Relaxed surfaces of Ho3Cu3AlSi2 (P-62m)

Miller indices refer to the conventional cell with roughly a = 6.7 Å, c = 4.2 Å. A slab's termination, or an adsorbate's site, needn't be the most stable one. Unless it was free, the lattice is the bulk crystal's, which may come from another functional.

A (20-21) slab (10 Al, 30 Cu, 30 Ho and 20 Si atoms), relaxed in r2SCAN with the first 28 atoms held:
90
Lattice="10.6377 0 0 -4.2759 12.7929 0 0 0 27.2461" pbc="T T F"
Ho 9.806 1.736 11.558
Si 1.043 3.904 11.639
Ho 7.668 8.132 11.558
Si -1.095 10.301 11.639
Cu 6.883 0.567 12.432
Cu 4.745 6.963 12.432
Si 1.043 0.349 13.226
Si -1.095 6.745 13.226
Ho 1.706 6.14 13.307
Ho -0.432 12.536 13.307
Cu 5.319 2.645 13.594
Al 7.952 2.658 13.623
Ho 7.025 5.432 13.623
Cu 3.181 9.041 13.594
Al 5.814 9.054 13.623
Ho 4.887 11.828 13.623
Cu -0.574 4.231 13.653
Cu -2.712 10.627 13.653
Ho 2.35 2.799 13.939
Ho 0.212 9.196 13.939
Si 4.224 4.967 14.02
Si 2.086 11.364 14.02
Cu 10.064 1.63 14.814
Cu 7.926 8.027 14.814
Si 4.224 1.412 15.607
Si 2.086 7.808 15.607
Ho 7.025 0.806 15.688
Ho 4.887 7.203 15.688
Cu 6.713 11.307 8.287
Si 3.304 4.411 8.372
Si 1.137 10.852 8.393
Ho 6.111 4.016 8.624
Ho 3.923 10.413 8.608
Ho 0.677 3.441 8.782
Ho -1.431 9.781 8.789
Al 1.663 0.519 8.906
Cu 9.689 0.525 9.04
Al -0.439 6.903 8.951
Si 6.361 9.061 9.047
Ho 6.52 0.581 9.102
Si 8.509 2.636 9.143
Ho 4.36 6.96 9.087
Cu 7.627 6.997 9.094
Cu 3.552 2.172 9.206
Cu 1.415 8.59 9.217
Cu 1.531 5.93 10.126
Cu -0.574 12.334 10.116
Si 6.333 5.717 10.807
Si 4.189 12.11 10.824
Ho -1.508 5 10.906
Ho -3.632 11.401 10.97
Ho 3.859 4.366 11.239
Ho 1.714 10.766 11.246
Cu 2.116 1.559 11.276
Al 4.833 1.577 11.262
Cu 6.903 3.129 11.294
Cu -0.005 7.98 11.314
Al 2.689 7.966 11.252
Cu 4.736 9.541 11.309
Cu 2.596 5.293 15.936
Cu 6.384 10.095 15.927
Ho 1.696 0.095 15.996
Al 0.462 3.655 15.985
Cu 8.511 3.662 15.96
Ho -0.437 6.48 16.016
Al -1.679 10.078 15.991
Cu 0.511 11.694 15.964
Ho 5.605 3.82 16.335
Ho 3.453 10.213 16.279
Si 7.403 6.075 16.435
Si 5.281 12.475 16.424
Cu 2.604 2.708 17.144
Cu 0.462 9.161 17.089
Cu 1.094 4.892 18.039
Cu -0.993 11.343 18.031
Si 7.533 2.298 18.095
Ho -2.398 8.256 18.15
Ho -0.284 1.857 18.157
Cu 5.592 6.316 18.153
Si 5.367 8.724 18.209
Cu 3.583 12.697 18.205
Al 3.597 4.693 18.281
Ho 2.627 7.596 18.45
Al 1.499 11.135 18.35
Ho 4.827 1.268 18.472
Ho 8.561 4.844 18.637
Ho 6.534 11.274 18.626
Si 2.14 0.525 18.836
Si -0.058 6.81 18.904
Cu 3.751 10.312 18.962

A (20-21) slab (5 Al, 15 Cu, 15 Ho and 10 Si atoms), relaxed in r2SCAN with the first 16 atoms held:
45
Lattice="6.7443 0 0 3.3721 10.0891 0 0 0 26.4524" pbc="T T F"
Cu 5.922 2.53 11.212
Ho 3.82 5.031 11.242
Al 6.744 5.031 11.242
Cu 5.922 7.532 11.271
Si 3.372 2.227 11.639
Ho 8.207 9.851 11.558
Cu 8.389 6.708 12.432
Si 6.744 1.1 13.226
Ho 1.462 3.565 13.307
Cu 5.922 5.883 13.594
Ho 3.82 8.385 13.623
Al 6.744 8.385 13.623
Cu 2.55 0.797 13.653
Ho 4.834 3.116 13.939
Si 3.372 5.581 14.02
Cu 8.389 10.062 14.814
Cu 4.889 9.95 8.276
Si 3.509 4.516 8.399
Ho 4.836 7.011 8.598
Ho 3.757 1.737 8.781
Al 6.813 1.767 8.87
Cu 9.296 9.38 9.02
Ho 8.235 6.368 9.119
Si 6.901 8.919 9.073
Cu 5.762 4.063 9.164
Cu 1.623 3.379 10.094
Si 3.321 7.813 10.814
Ho 1.507 0.183 10.961
Si 6.74 4.44 15.647
Ho 8.182 6.892 15.633
Cu 2.543 4.142 15.935
Cu 5.957 9.23 15.948
Al 3.413 1.596 15.989
Ho 7.195 1.626 16.009
Ho 4.891 6.522 16.339
Si 3.318 8.938 16.423
Cu 4.97 3.344 17.135
Cu 2.43 2.61 18.03
Cu 2.524 7.319 18.108
Si 6.927 7.873 18.078
Ho 4.894 0.322 18.155
Al 3.392 4.918 18.292
Ho 7.067 4.951 18.474
Ho 4.857 9.675 18.622
Si 6.979 2.139 18.877

A (10-10) slab (6 Al, 18 Cu, 18 Ho and 12 Si atoms), relaxed in r2SCAN with the first 30 atoms held:
54
Lattice="6.7443 0 0 0 8.2265 0 0 0 32.8622" pbc="T T F"
Cu 1.728 0 12.087
Al 3.372 2.057 12.087
Ho 6.297 2.057 12.087
Cu 1.728 4.113 12.087
Al 3.372 6.17 12.087
Ho 6.297 6.17 12.087
Cu 4.194 0 13.511
Cu 4.194 4.113 13.511
Si 0 0 14.034
Si 0 4.113 14.034
Ho 1.91 2.057 14.619
Ho 1.91 6.17 14.619
Ho 5.282 2.057 15.395
Ho 5.282 6.17 15.395
Si 3.372 0 15.981
Si 3.372 4.113 15.981
Cu 0.822 0 16.504
Cu 0.822 4.113 16.504
Cu 5.1 0 17.927
Al 0 2.057 17.927
Ho 2.925 2.057 17.927
Cu 5.1 4.113 17.927
Al 0 6.17 17.927
Ho 2.925 6.17 17.927
Cu 0.822 0 19.351
Cu 0.822 4.113 19.351
Si 3.372 0 19.874
Si 3.372 4.113 19.874
Ho 5.282 2.057 20.46
Ho 5.282 6.17 20.46
Cu 0.965 0 8.089
Si 3.279 0 8.201
Si 3.597 4.113 8.406
Ho 5.269 1.949 8.596
Ho 5.269 6.277 8.596
Ho 1.939 2.184 9.568
Ho 1.939 6.042 9.568
Si 6.563 4.113 10.074
Si 6.675 0 10.173
Cu 4.16 0 10.658
Cu 4.215 4.113 10.782
Ho 1.899 2.048 21.261
Ho 1.899 6.178 21.261
Si 6.682 4.113 21.844
Si 6.628 0 21.999
Cu 4.204 4.113 22.19
Cu 4.2 0 22.381
Cu 1.857 0 23.394
Cu 1.898 4.113 23.373
Al 3.308 2.001 23.914
Ho 6.366 2.176 23.889
Ho 6.366 6.051 23.889
Al 3.308 6.225 23.914
Cu 4.223 4.113 24.66

A (11-21) slab (4 Al, 12 Cu, 12 Ho and 8 Si atoms), relaxed in r2SCAN with the first 18 atoms held:
36
Lattice="7.8996 0 0 -0.7373 7.8652 0 0 0 24.4996" pbc="T T F"
Cu 1.44 1.581 10.278
Al 3.213 3.528 10.31
Ho 6.603 7.251 10.656
Cu 5.687 4.13 10.978
Cu 3.582 6.048 10.978
Ho 4.461 1.137 11.441
Ho 0.716 4.548 11.441
Si 7.162 2.082 11.614
Si 1.404 7.325 11.614
Cu 3.582 3.933 12.886
Al 5.354 5.88 12.918
Ho 1.582 1.737 13.264
Cu 6.46 0.535 13.586
Cu -0.071 6.482 13.586
Ho 6.603 3.489 14.049
Ho 2.857 6.899 14.049
Si 4.283 1.812 14.222
Si 1.404 4.434 14.222
Al 1.21 1.329 7.732
Cu 6.646 7.298 7.984
Ho 4.515 4.958 8.125
Cu 3.476 1.711 8.642
Cu 1.379 3.621 8.642
Ho 6.497 2.247 8.815
Si 7.219 4.979 8.808
Ho 1.631 6.679 8.815
Si 4.283 7.652 8.808
Al 0.297 0.326 15.461
Cu 5.678 6.235 15.602
Cu 2.729 0.827 15.947
Cu 0.569 2.794 15.947
Ho 3.709 4.073 15.957
Ho 5.717 1.205 16.673
Ho 0.666 5.805 16.673
Si 6.43 3.968 16.854
Si 3.35 6.772 16.854

A (11-20) slab (4 Al, 12 Cu, 12 Ho and 8 Si atoms), relaxed in r2SCAN with the first 13 atoms held:
36
Lattice="4.1132 0 0 0 11.6815 0 0 0 27.9228" pbc="T T F"
Si 0 1.947 11.864
Al 2.057 5.841 11.864
Si 0 9.735 11.864
Ho 2.057 0 12.312
Ho 2.057 3.308 13.327
Ho 2.057 8.373 13.327
Cu 0 5.841 13.509
Cu 0 1.424 14.414
Cu 0 10.257 14.414
Al 2.057 0 15.236
Si 0 3.894 15.236
Si 0 7.788 15.236
Ho 2.057 5.841 15.684
Cu 0 1.427 8.223
Cu 0 10.254 8.223
Al 2.057 0 8.388
Si 0 3.849 8.502
Si 0 7.832 8.502
Ho 2.057 5.841 8.803
Ho 2.057 2.558 9.927
Ho 2.057 9.123 9.927
Cu 0 0 10.285
Cu 0 4.458 11.064
Cu 0 7.223 11.064
Ho 2.057 2.533 16.752
Ho 2.057 9.148 16.752
Cu 0 0 16.87
Cu 0 4.413 17.714
Cu 0 7.268 17.714
Al 2.057 5.841 18.439
Si 0 2.111 18.838
Si 0 9.57 18.838
Ho 2.057 0 19.024
Cu 0 5.841 19.836
Ho 2.057 3.653 20.172
Ho 2.057 8.028 20.172

A (21-31) slab (12 Al, 36 Cu, 36 Ho and 24 Si atoms), relaxed in r2SCAN with the first 40 atoms held:
108
Lattice="10.6377 0 0 -2.0859 15.661 0 0 0 27.0768" pbc="T T F"
Si 3.181 1.167 11.56
Ho 1.874 3.719 11.626
Si 2.138 8.998 11.56
Ho 0.831 11.549 11.626
Al 6.909 3.488 11.884
Cu 9.542 3.467 11.909
Al 5.866 11.319 11.884
Cu 8.499 11.297 11.909
Si 0 5.809 12.209
Si -1.043 13.639 12.209
Cu 4.798 4.995 12.335
Cu 3.755 12.826 12.335
Cu 7.979 1.134 12.383
Cu 6.936 8.965 12.383
Ho 7.836 6.13 12.728
Ho 6.793 13.961 12.728
Ho 2.518 6.709 13.244
Ho 1.475 14.539 13.244
Si 5.319 7.261 13.505
Si 4.276 15.091 13.505
Ho 5.055 1.982 13.571
Ho 4.012 9.812 13.571
Al 10.09 1.751 13.83
Al 9.047 9.582 13.83
Cu 2.085 1.73 13.854
Cu 1.042 9.56 13.854
Si 3.181 4.072 14.154
Si 2.138 11.902 14.154
Cu 7.979 3.258 14.28
Cu -0.521 7.228 14.328
Cu 6.936 11.089 14.28
Cu -1.564 15.058 14.328
Ho 0.38 4.393 14.673
Ho -0.663 12.224 14.673
Ho 5.698 4.972 15.189
Ho 4.655 12.802 15.189
Ho 8.236 0.245 15.517
Si 8.5 5.524 15.451
Ho 7.193 8.075 15.517
Si 7.457 13.354 15.451
Ho 4.731 14.537 7.878
Al -0.522 14.899 8.133
Si 5.276 1.227 8.216
Al 0.636 7.074 8.172
Si 4.311 9.262 8.336
Si 4.36 11.588 8.3
Cu 3.026 7.243 8.485
Cu 1.886 14.937 8.512
Cu 10.239 0.578 8.716
Ho 2.577 2 8.774
Cu 9.317 8.445 8.784
Ho 1.585 9.935 8.753
Cu 0.359 12.697 8.945
Cu 1.426 4.801 8.957
Ho 7.685 2.269 9.277
Ho 6.807 10.128 9.359
Si -0.107 2.9 9.473
Si -1.055 10.778 9.475
Al 3.814 5.068 9.735
Ho 9.274 5.431 9.683
Al 2.709 12.91 9.73
Ho 8.214 13.256 9.658
Si 7.469 7.546 10.206
Cu 5.295 13.001 10.168
Si 6.371 15.356 10.162
Cu 6.315 5.304 10.275
Cu 4.886 2.788 10.456
Cu 1.632 6.759 10.546
Cu 0.482 14.627 10.549
Cu 3.796 10.647 10.569
Ho 4.687 7.771 10.742
Ho 3.579 15.602 10.804
Ho 0.357 0.646 11.326
Ho -0.646 8.471 11.336
Cu 5.263 0.012 15.775
Al 2.606 0.089 15.789
Al 1.504 7.824 15.767
Cu 4.224 7.801 15.756
Si 6.379 2.279 16.091
Si 5.294 10.124 16.134
Cu 0.512 1.551 16.153
Cu -0.605 9.365 16.232
Cu 1.61 13.318 16.234
Cu 2.564 5.521 16.255
Ho 2.436 10.471 16.564
Ho 3.587 2.784 16.696
Ho 8.878 3.193 17.18
Ho 7.753 11.055 17.182
Si -0.046 11.665 17.437
Ho -1.357 14.213 17.439
Si 1.065 3.814 17.473
Ho -0.329 6.331 17.479
Cu 6.26 14.001 17.546
Cu 7.246 6.189 17.568
Al 3.774 13.946 17.675
Cu 6.059 3.98 17.789
Al 4.576 5.975 17.762
Cu 2.82 7.854 17.94
Cu 1.693 15.314 17.947
Cu 4.574 11.581 18.023
Si 9.406 0.483 18.249
Si 8.43 8.361 18.177
Ho 6.535 0.957 18.53
Ho 5.54 8.655 18.601
Ho 1.412 1.384 18.799
Ho 0.403 9.344 18.944
Si 3.131 10.036 19.349
Ho 1.86 12.571 19.277

A (30-31) slab (12 Al, 36 Cu, 36 Ho and 24 Si atoms), relaxed in r2SCAN:
108
Lattice="6.7443 0 0 0 27.3044 0 0 0 25.8984" pbc="T T F"
Ho 3.667 1.763 7.792
Al 6.689 1.937 7.855
Ho 4.858 10.678 8.11
Cu 2.425 12.671 8.223
Si 0.107 12.588 8.328
Si 3.577 8.169 8.401
Ho 1.412 24.599 8.398
Cu 5.84 26.919 8.54
Si 0.172 22.079 8.596
Ho 1.503 10.053 8.717
Si 3.496 26.418 8.679
Cu 1.51 3.443 9.012
Ho 4.838 23.937 9.023
Cu 4.83 17.43 9.105
Ho 3.719 5.532 9.329
Cu 5.814 7.849 9.295
Ho 0.355 19.374 9.299
Al 0.113 5.529 9.394
Al 3.431 19.453 9.42
Cu 2.408 21.771 9.46
Ho 4.951 14.401 9.625
Cu 2.502 17.028 9.88
Cu 5.883 3.123 10.007
Ho 1.473 0.738 10.103
Si 0.082 16.594 10.084
Si 3.427 11.923 10.171
Cu 1.612 7.407 10.292
Si 3.456 2.88 10.375
Ho 1.47 14.141 10.421
Cu 4.996 21.205 10.417
Si 6.657 25.663 10.485
Cu 5.944 11.752 10.617
Ho 4.771 0.461 10.932
Cu 2.552 25.46 11.003
Al 0.025 9.33 11.084
Ho 3.827 9.268 11.083
Ho 0.441 23.043 11.357
Al 3.39 23.042 11.383
Cu 5.946 6.766 11.638
Ho 4.886 18.194 11.696
Cu 2.599 20.498 11.696
Ho 1.465 4.46 11.792
Si 3.424 15.705 11.808
Cu 1.68 11.152 11.89
Si 3.378 6.579 11.997
Si 0.025 20.295 12.042
Si 6.731 2.038 12.228
Cu 5.943 15.469 12.309
Ho 1.478 17.838 12.326
Cu 5.018 24.832 12.281
Ho 4.823 4.175 12.533
Cu 2.525 1.808 12.717
Al 0.017 13.028 12.681
Ho 3.835 13.028 12.764
Ho 0.462 26.649 13.134
Cu 5.897 10.565 13.181
Al 3.389 26.649 13.217
Ho 1.451 8.198 13.365
Cu 1.646 14.845 13.618
Ho 4.851 21.839 13.573
Cu 2.571 24.208 13.589
Si 3.359 10.334 13.67
Si 0.005 5.794 13.901
Si 3.397 19.382 13.857
Cu 5.053 1.22 14.008
Ho 4.837 7.912 14.106
Si 0.052 23.971 14.09
Cu 5.971 19.179 14.202
Ho 1.514 21.482 14.202
Cu 2.574 5.607 14.26
Al 0.018 16.635 14.515
Ho 3.813 16.634 14.542
Al 3.398 3.042 14.815
Ho 0.455 3.105 14.816
Cu 5.925 14.217 14.895
Ho 1.399 11.912 14.967
Cu 2.572 0.621 15.281
Si 3.285 14.014 15.413
Si 0.084 9.493 15.523
Cu 1.624 18.472 15.482
Ho 4.842 25.535 15.477
Cu 4.984 4.965 15.606
Si 0.055 0.45 15.728
Ho 4.845 11.634 15.795
Si 3.454 23.083 15.815
Cu 2.511 9.249 15.892
Cu 5.874 22.649 16.018
Ho 1.579 25.276 16.273
Cu 5.78 17.906 16.438
Al 3.485 6.844 16.505
Al 0.059 20.224 16.478
Cu 2.442 4.524 16.603
Ho 0.347 6.84 16.57
Ho 3.728 20.303 16.6
Cu 1.457 22.247 16.794
Cu 4.882 8.929 16.887
Ho 1.466 15.74 16.875
Ho 4.876 2.32 17.181
Si 0.124 13.259 17.219
Si 3.545 17.598 17.302
Cu 2.468 12.757 17.358
Si 0.204 4.203 17.497
Ho 4.784 15.078 17.5
Si 3.479 27.088 17.57
Cu 5.798 27.006 17.675
Ho 1.486 1.694 17.788
Al 3.317 10.435 18.043
Ho 0.295 10.61 18.107

A (21-30) slab (5 Al, 15 Cu, 15 Ho and 10 Si atoms), relaxed in r2SCAN with the first 14 atoms held:
45
Lattice="4.1132 0 0 0 17.8437 0 0 0 25.6421" pbc="T T F"
Ho 2.057 4.162 11.056
Al 2.057 12.746 11.349
Si 0 8.922 12.085
Ho 2.057 15.509 12.307
Cu 0 2.517 12.48
Si 0 5.098 12.821
Ho 2.057 7.095 12.893
Cu 0 13.056 12.964
Cu 0 17.565 13.019
Ho 2.057 10.535 13.264
Al 2.057 1.275 13.557
Si 0 15.295 14.293
Ho 2.057 4.038 14.514
Cu 0 8.89 14.688
Si 0 13.983 7.907
Ho 2.057 2.748 7.976
Ho 2.057 12.09 8.41
Cu 0 7.582 8.535
Si 0 10.062 8.452
Ho 2.057 15.768 8.63
Cu 0 0.441 8.774
Al 2.057 6.18 8.789
Cu 0 4.812 8.95
Si 0 2.555 9.906
Ho 2.057 9 10.033
Cu 0 13.958 10.342
Si 0 16.508 10.556
Ho 2.057 0.699 10.732
Cu 0 11.167 10.846
Cu 0 6.606 10.859
Ho 2.057 13.399 15.018
Si 0 11.33 15.148
Cu 0 1.546 15.155
Cu 0 6.112 15.171
Ho 2.057 16.906 15.55
Al 2.057 7.777 15.657
Si 0 4.015 16.636
Cu 0 15.306 16.77
Cu 0 7.927 17.005
Ho 2.057 10.435 16.952
Cu 0 12.816 17.103
Ho 2.057 1.955 17.308
Si 0 17.815 17.261
Ho 2.057 5.769 17.649
Al 2.057 14.234 17.738
